Relaxed surfaces of Fe2GeO4 (Fd-3m)

Miller indices refer to the conventional cell with roughly a = 8.4 Å. A slab's termination, or an adsorbate's site, needn't be the most stable one. Unless it was free, the lattice is the bulk crystal's, which may come from another functional.

A (100) slab with H added as an adsorbate (Fe16Ge8HO32, net moment 1 μB), relaxed in r2SCAN+U with the first 15 atoms held:
57
Lattice="0.0124 8.4116 0 -8.4257 0 0 0 0 22.6087" pbc="T T F"
Ge -5.269 1.057 5.709
O -4.305 0.091 6.872
Fe -2.127 0.112 6.919
Fe -8.417 1.996 6.919
O -6.238 2.017 6.871
Fe -6.211 4.194 6.921
Fe -4.321 6.326 6.921
O -2.138 2.121 6.976
O -4.2 4.181 6.977
O -6.331 6.339 6.978
O -8.393 8.399 6.977
O -8.17 3.954 7.072
O -2.362 6.566 7.072
Ge -3.129 3.191 7.941
Ge -7.403 7.329 7.941
Fe -8.382 4.168 8.919
Fe -2.147 6.357 8.92
Fe -4.244 0.033 8.95
Fe -6.292 2.075 8.954
O -2.044 4.271 8.977
O -0.056 6.256 8.975
O -6.38 8.345 9.007
O -2.093 0.004 9.1
O -0.022 2.119 9.115
O -4.131 2.194 9.084
O -6.322 4.228 9.106
O -4.199 6.29 9.113
Ge -1.066 1.062 10.076
Ge -5.259 5.255 10.078
O -2.112 2.113 11.046
O -4.212 4.206 11.049
O -0.042 0.027 11.067
O -8.346 4.162 11.073
O -6.284 6.29 11.072
Fe -0.008 6.305 11.145
O -2.16 6.39 11.068
Fe -6.338 8.393 11.101
O -4.197 0.081 11.162
O -6.247 2.118 11.172
Fe -4.179 2.144 11.21
Fe -2.068 4.251 11.171
Ge -7.331 3.162 12.187
Ge -3.152 7.41 12.184
O -3.959 2.359 13.091
Fe -0.115 0.043 13.187
O -8.39 2.146 13.163
Fe -1.991 2.145 13.208
O -6.346 4.2 13.202
Fe -4.179 4.328 13.211
Fe -6.27 6.202 13.192
O 0.007 6.306 13.248
O -4.167 6.353 13.167
O -2.105 8.384 13.2
O -1.977 4.34 13.256
O -6.479 8.252 13.276
H -5.873 0.453 13.691
Ge -1.002 5.334 14.39

A (100) slab with H added as an adsorbate (Fe16Ge8HO32, net moment 1 μB), relaxed in r2SCAN+U with the first 15 atoms held:
57
Lattice="0.0124 8.4116 0 -8.4257 0 0 0 0 22.6087" pbc="T T F"
Ge -5.269 1.057 5.709
O -4.305 0.091 6.872
Fe -2.127 0.112 6.919
Fe -8.417 1.996 6.919
O -6.238 2.017 6.871
Fe -6.211 4.194 6.921
Fe -4.321 6.326 6.921
O -2.138 2.121 6.976
O -4.2 4.181 6.977
O -6.331 6.339 6.978
O -8.393 8.399 6.977
O -8.17 3.954 7.072
O -2.362 6.566 7.072
Ge -3.129 3.191 7.941
Ge -7.403 7.329 7.941
Fe -4.26 0.023 8.936
Fe -8.376 4.167 8.92
Fe -2.131 6.353 8.903
Fe -6.296 2.058 8.967
O -2.04 4.269 8.975
O -0.058 6.246 8.96
O -2.098 -0.001 9.081
O -0.024 2.113 9.119
O -4.13 2.191 9.082
O -6.318 4.2 9.087
O -4.193 6.278 9.122
O -6.407 8.334 9.061
Ge -1.077 1.054 10.069
Ge -5.265 5.23 10.067
O -2.115 2.115 11.039
O -4.196 4.205 11.047
O -0.133 0.03 11.123
O -4.173 0.078 11.1
O -8.342 4.167 11.088
O -6.306 6.22 11.063
O -2.128 6.397 11.057
Fe -4.177 2.146 11.217
O -6.227 2.167 11.178
Fe -2.055 4.256 11.16
Fe -8.392 6.333 11.16
Fe -6.345 8.39 11.21
Ge -3.241 7.328 12.077
Ge -7.302 3.191 12.197
O -3.872 2.377 13.094
Fe -8.292 0.137 13.245
O -8.376 2.155 13.169
Fe -1.918 2.298 13.164
O -6.361 4.235 13.241
Fe -4.204 4.314 13.218
Fe -6.307 6.257 13.232
O -4.133 6.314 13.164
O -6.371 8.173 13.181
O -1.959 4.396 13.252
O -0.105 6.455 13.296
O -2.262 8.364 13.254
H -2.856 0.034 14.025
Ge -1.071 5.448 14.413

A (100) slab with H added as an adsorbate (Fe16Ge8HO32, net moment 1 μB), relaxed in r2SCAN+U with the first 15 atoms held:
57
Lattice="0.0124 8.4116 0 -8.4257 0 0 0 0 22.6087" pbc="T T F"
Ge -5.269 1.057 5.709
O -4.305 0.091 6.872
Fe -2.127 0.112 6.919
Fe -8.417 1.996 6.919
O -6.238 2.017 6.871
Fe -6.211 4.194 6.921
Fe -4.321 6.326 6.921
O -2.138 2.121 6.976
O -4.2 4.181 6.977
O -6.331 6.339 6.978
O -8.393 8.399 6.977
O -8.17 3.954 7.072
O -2.362 6.566 7.072
Ge -3.129 3.191 7.941
Ge -7.403 7.329 7.941
Fe -8.378 4.166 8.915
Fe -2.137 6.344 8.905
Fe -4.225 0.041 8.951
Fe -6.268 2.085 8.977
O -2.034 4.271 8.957
O -0.059 6.247 8.97
O -6.398 8.337 9.044
O 0 2.108 9.113
O -4.116 2.193 9.07
O -6.326 4.225 9.107
O -4.195 6.283 9.117
O -2.049 8.409 9.114
Ge -1.066 1.087 10.078
Ge -5.26 5.242 10.088
O -0.101 0.032 11.145
O -2.011 2.142 11.097
O -8.375 4.164 11.113
Fe -2.091 4.237 11.14
O -4.205 4.274 11.103
O -6.339 6.248 11.062
O -2.11 6.354 11.089
Fe -6.288 8.398 11.11
O -4.181 8.368 11.114
O -6.314 2.135 11.185
Fe -4.156 2.12 11.244
Fe -8.405 6.295 11.163
Ge -3.265 7.251 12.109
Ge -7.324 3.175 12.189
Fe -8.36 0.136 13.094
O -8.374 2.098 13.206
Fe -1.884 2.454 13.214
Fe -6.347 6.246 13.212
O -4.216 6.27 13.196
O -6.541 8.223 13.156
O -3.793 2.325 13.267
O -6.426 4.238 13.254
Fe -4.248 4.237 13.257
O -1.958 4.495 13.322
O -0.175 6.582 13.34
O -2.317 8.335 13.253
H -3.028 0.559 13.557
Ge -1.208 5.609 14.485

A (100) slab with H added as an adsorbate (Fe16Ge8HO32, net moment 1 μB), relaxed in r2SCAN+U with the first 15 atoms held:
57
Lattice="0.0124 8.4116 0 -8.4257 0 0 0 0 22.6087" pbc="T T F"
Ge -5.269 1.057 5.709
O -4.305 0.091 6.872
Fe -2.127 0.112 6.919
Fe -8.417 1.996 6.919
O -6.238 2.017 6.871
Fe -6.211 4.194 6.921
Fe -4.321 6.326 6.921
O -2.138 2.121 6.976
O -4.2 4.181 6.977
O -6.331 6.339 6.978
O -8.393 8.399 6.977
O -8.17 3.954 7.072
O -2.362 6.566 7.072
Ge -3.129 3.191 7.941
Ge -7.403 7.329 7.941
Fe -4.244 0.041 8.941
Fe -8.382 4.164 8.919
Fe -2.142 6.35 8.904
Fe -6.275 2.083 8.956
O -2.041 4.272 8.958
O -0.063 6.248 8.972
O 0.001 2.109 9.094
O -4.124 2.187 9.061
O -6.329 4.225 9.109
O -4.2 6.288 9.104
O -6.406 8.335 9.077
O -2.067 8.403 9.117
Ge -1.035 1.056 10.068
Ge -5.269 5.259 10.076
O -6.342 6.309 11.028
O -0.018 0.023 11.089
O -2.009 2.115 11.065
O -8.359 4.148 11.09
Fe -2.096 4.225 11.127
O -4.227 4.269 11.081
O -2.16 6.364 11.076
O -4.297 8.348 11.105
O -6.329 2.048 11.165
Fe -4.15 2.114 11.215
Fe -0.022 6.291 11.178
Fe -6.342 8.396 11.202
Ge -3.32 7.239 12.103
Ge -7.332 3.141 12.178
O -6.444 8.168 13.062
Fe -0.002 0.123 13.228
O -8.371 2.127 13.213
O -3.803 2.301 13.228
Fe -1.885 2.396 13.183
O -6.393 4.206 13.196
Fe -4.235 4.215 13.238
Fe -6.357 6.213 13.205
O -4.234 6.228 13.18
O -2.399 8.331 13.229
O -1.981 4.453 13.27
O -0.159 6.494 13.305
H -3.105 0.542 13.569
Ge -1.166 5.519 14.446

A (100) slab with H added as an adsorbate (Fe16Ge8HO32, net moment 1 μB), relaxed in r2SCAN+U with the first 15 atoms held:
57
Lattice="0.0124 8.4116 0 -8.4257 0 0 0 0 22.6087" pbc="T T F"
Ge -5.269 1.057 5.709
O -4.305 0.091 6.872
Fe -2.127 0.112 6.919
Fe -8.417 1.996 6.919
O -6.238 2.017 6.871
Fe -6.211 4.194 6.921
Fe -4.321 6.326 6.921
O -2.138 2.121 6.976
O -4.2 4.181 6.977
O -6.331 6.339 6.978
O -8.393 8.399 6.977
O -8.17 3.954 7.072
O -2.362 6.566 7.072
Ge -3.129 3.191 7.941
Ge -7.403 7.329 7.941
Fe -8.388 4.166 8.916
Fe -2.145 6.354 8.915
Fe -4.252 0.031 8.969
Fe -6.298 2.077 8.967
O -4.147 2.18 9.017
O -2.046 4.27 8.97
O -0.068 6.248 8.961
O -0.032 2.111 9.121
O -6.326 4.236 9.108
O -4.205 6.283 9.125
O -6.399 8.324 9.06
O -2.089 8.405 9.113
Ge -1.071 1.053 10.09
Ge -5.242 5.225 10.085
Fe -4.196 2.112 11.134
O -2.068 2.112 11.095
O -8.37 4.201 11.09
O -4.218 4.222 11.109
O -6.299 6.235 11.102
O -2.179 6.336 11.119
Fe -0.039 6.319 11.136
O -0.075 8.393 11.081
Fe -6.358 0.031 11.158
O -4.191 0.011 11.187
O -6.319 2.165 11.174
Fe -2.081 4.222 11.152
Ge -7.355 3.183 12.195
Ge -3.176 7.373 12.207
Fe -6.292 6.264 13.066
Fe -1.957 2.065 13.204
O -8.388 2.185 13.217
O -6.334 4.254 13.202
Fe -4.209 4.29 13.231
O -4.261 6.326 13.182
O -6.545 8.111 13.198
O -2.106 8.33 13.241
Fe -0.072 8.385 13.223
O -3.995 2.258 13.345
O -2.075 4.26 13.295
O -8.381 6.15 13.286
H -4.589 1.629 13.771
Ge -0.969 5.151 14.41

A (100) slab with H added as an adsorbate (Fe16Ge8HO32, net moment 1 μB), relaxed in r2SCAN+U with the first 15 atoms held:
57
Lattice="0.0124 8.4116 0 -8.4257 0 0 0 0 22.6087" pbc="T T F"
Ge -5.269 1.057 5.709
O -4.305 0.091 6.872
Fe -2.127 0.112 6.919
Fe -8.417 1.996 6.919
O -6.238 2.017 6.871
Fe -6.211 4.194 6.921
Fe -4.321 6.326 6.921
O -2.138 2.121 6.976
O -4.2 4.181 6.977
O -6.331 6.339 6.978
O -8.393 8.399 6.977
O -8.17 3.954 7.072
O -2.362 6.566 7.072
Ge -3.129 3.191 7.941
Ge -7.403 7.329 7.941
Fe -8.377 4.171 8.919
Fe -2.133 6.353 8.924
Fe -4.25 8.401 8.946
Fe -6.325 2.042 8.96
O -2.047 4.263 8.979
O -0.055 6.249 8.959
O -6.393 8.335 9.048
O -2.113 0 9.088
O -0.048 2.115 9.118
O -4.142 2.175 9.061
O -6.31 4.191 9.09
O -4.194 6.262 9.118
Ge -1.084 1.051 10.081
Ge -5.267 5.229 10.082
O -2.153 2.116 11.041
O -0.1 0.008 11.072
O -4.168 0.093 11.144
Fe -4.198 2.125 11.073
O -8.342 4.165 11.062
O -4.21 4.166 11.053
O -6.304 6.222 11.07
O -2.147 6.38 11.068
O -6.227 2.154 11.157
Fe -2.058 4.253 11.166
Fe 0.001 6.308 11.164
Fe -6.352 8.379 11.21
Ge -7.319 3.176 12.184
Ge -3.139 7.416 12.183
O -4.055 2.252 13.123
O -2.11 0.013 13.193
Fe -1.954 2.074 13.178
O -8.384 2.194 13.16
O -6.307 4.206 13.202
Fe -4.251 4.362 13.185
Fe -6.324 6.262 13.235
O -4.125 6.363 13.167
O -6.541 8.193 13.188
Fe -0.047 8.397 13.235
O -2.121 4.206 13.253
O -0.12 6.175 13.286
H -4.67 1.622 13.525
Ge -1.085 5.182 14.405

A (100) slab with H added as an adsorbate (Fe16Ge8HO32, net moment 1 μB), relaxed in r2SCAN+U with the first 15 atoms held:
57
Lattice="0.0124 8.4116 0 -8.4257 0 0 0 0 22.6087" pbc="T T F"
Ge -5.269 1.057 5.709
O -4.305 0.091 6.872
Fe -2.127 0.112 6.919
Fe -8.417 1.996 6.919
O -6.238 2.017 6.871
Fe -6.211 4.194 6.921
Fe -4.321 6.326 6.921
O -2.138 2.121 6.976
O -4.2 4.181 6.977
O -6.331 6.339 6.978
O -8.393 8.399 6.977
O -8.17 3.954 7.072
O -2.362 6.566 7.072
Ge -3.129 3.191 7.941
Ge -7.403 7.329 7.941
Fe -6.305 2.075 8.948
Fe -8.388 4.164 8.919
Fe -2.149 6.349 8.917
Fe -4.253 0.029 8.955
O -4.146 2.178 9.021
O -2.046 4.268 8.958
O -0.061 6.25 8.978
O -0.027 2.104 9.099
O -6.331 4.226 9.116
O -4.211 6.291 9.102
O -6.4 8.327 9.082
O -2.086 8.402 9.119
Ge -1.051 1.047 10.078
Ge -5.271 5.265 10.08
O -6.322 6.311 11.047
O 0.006 8.404 11.045
Fe -4.192 2.124 11.094
O -2.064 2.094 11.072
O -8.377 4.124 11.07
O -4.234 4.248 11.076
Fe -2.093 4.216 11.141
O -2.187 6.346 11.072
O -6.348 2.023 11.159
Fe -0.039 6.267 11.177
Fe -6.351 8.373 11.209
O -4.286 8.386 11.168
Ge -7.378 3.106 12.184
Ge -3.202 7.351 12.187
O -6.575 8.154 13.09
O -8.422 2.133 13.203
Fe -2.003 2.058 13.19
O -4.064 2.244 13.238
O -6.356 4.16 13.162
Fe -4.262 4.308 13.192
Fe -6.35 6.187 13.212
O -4.181 6.319 13.21
O -2.14 8.371 13.157
Fe -0.115 8.373 13.209
O -2.125 4.197 13.281
O -0.131 6.167 13.255
H -4.676 1.631 13.662
Ge -1.111 5.188 14.401
